Relaxed crystal structures

U2O2Cl5 (Cmcm), relaxed in r2SCAN:
{"group": "Cmcm", "cell": {"a": 8.45, "b": 14.078, "c": 8.237}, "sites": [["U", "4c", 0, 0.1962, 0.25], ["U", "4c", 0, 0.804, 0.25], ["O", "8f", 0, 0.1964, 0.0119], ["Cl", "4c", 0, 0.0028, 0.25], ["Cl", "8g", 0.3111, 0.1429, 0.25], ["Cl", "8g", 0.3102, 0.8589, 0.25]]}

U2O2Cl5 (C2/m), relaxed in r2SCAN:
{"group": "C2/m", "cell": {"a": 13.993, "b": 8.471, "c": 8.239, "beta": 90.68}, "sites": [["U", "4i", 0.197, 0, 0.2463], ["U", "4i", 0.1972, 0, 0.7462], ["O", "4i", 0.1967, 0, 0.4843], ["O", "4i", 0.198, 0, 0.0101], ["Cl", "4i", 0.0028, 0, 0.2446], ["Cl", "8j", 0.1403, 0.3102, 0.7468], ["Cl", "8j", 0.142, 0.3106, 0.2431]]}

CsU2O6Cl (Cmmm), relaxed in r2SCAN:
{"group": "Cmmm", "cell": {"a": 15.049, "b": 4.162, "c": 7.129}, "sites": [["Cs", "2d", 0, 0, 0.5], ["Cl", "2a", 0, 0, 0], ["U", "4g", 0.1491, 0.5, 0], ["O", "4g", 0.2995, 0.5, 0], ["O", "8o", 0.1336, 0.5, 0.2512]]}

CsUOCl4 (P4/m), relaxed in r2SCAN:
{"group": "P4/m", "cell": {"a": 7.424, "c": 4.124}, "sites": [["U", "1a", 0, 0, 0], ["O", "1b", 0, 0, 0.5], ["Cs", "1d", 0.5, 0.5, 0.5], ["Cl", "4j", 0.3038, 0.1694, 0]]}

CsUOCl4 (P4/mcc), relaxed in r2SCAN:
{"group": "P4/mcc", "cell": {"a": 7.428, "c": 8.235}, "sites": [["U", "2b", 0, 0, 0], ["O", "2a", 0, 0, 0.25], ["Cs", "2c", 0.5, 0.5, 0.25], ["Cl", "8m", 0.3047, 0.1677, 0]]}

CsPaOCl4 (P4/mcc), no spin, relaxed in r2SCAN:
{"group": "P4/mcc", "cell": {"a": 7.453, "c": 8.324}, "sites": [["Pa", "2b", 0, 0, 0], ["O", "2a", 0, 0, 0.25], ["Cs", "2c", 0.5, 0.5, 0.25], ["Cl", "8m", 0.3056, 0.1711, 0]]}

Cs2UOCl4 (P4/mmm), relaxed in r2SCAN:
{"group": "P4/mmm", "cell": {"a": 8.172, "c": 4.231}, "sites": [["U", "1a", 0, 0, 0], ["O", "1b", 0, 0, 0.5], ["Cs", "2e", 0, 0.5, 0.5], ["Cl", "4j", 0.2362, 0.2362, 0]]}

CsUO3Cl (C2/m), relaxed in r2SCAN:
{"group": "C2/m", "cell": {"a": 15.962, "b": 4.126, "c": 8.78, "beta": 98.09}, "sites": [["Cs", "4i", 0.9188, 0, 0.7166], ["U", "4i", 0.1919, 0, 0.844], ["O", "4i", 0.2811, 0, 0.7364], ["O", "4i", 0.0965, 0, 0.9343], ["O", "4i", 0.2739, 0, 0.0783], ["Cl", "4i", 0.3972, 0, 0.3711]]}
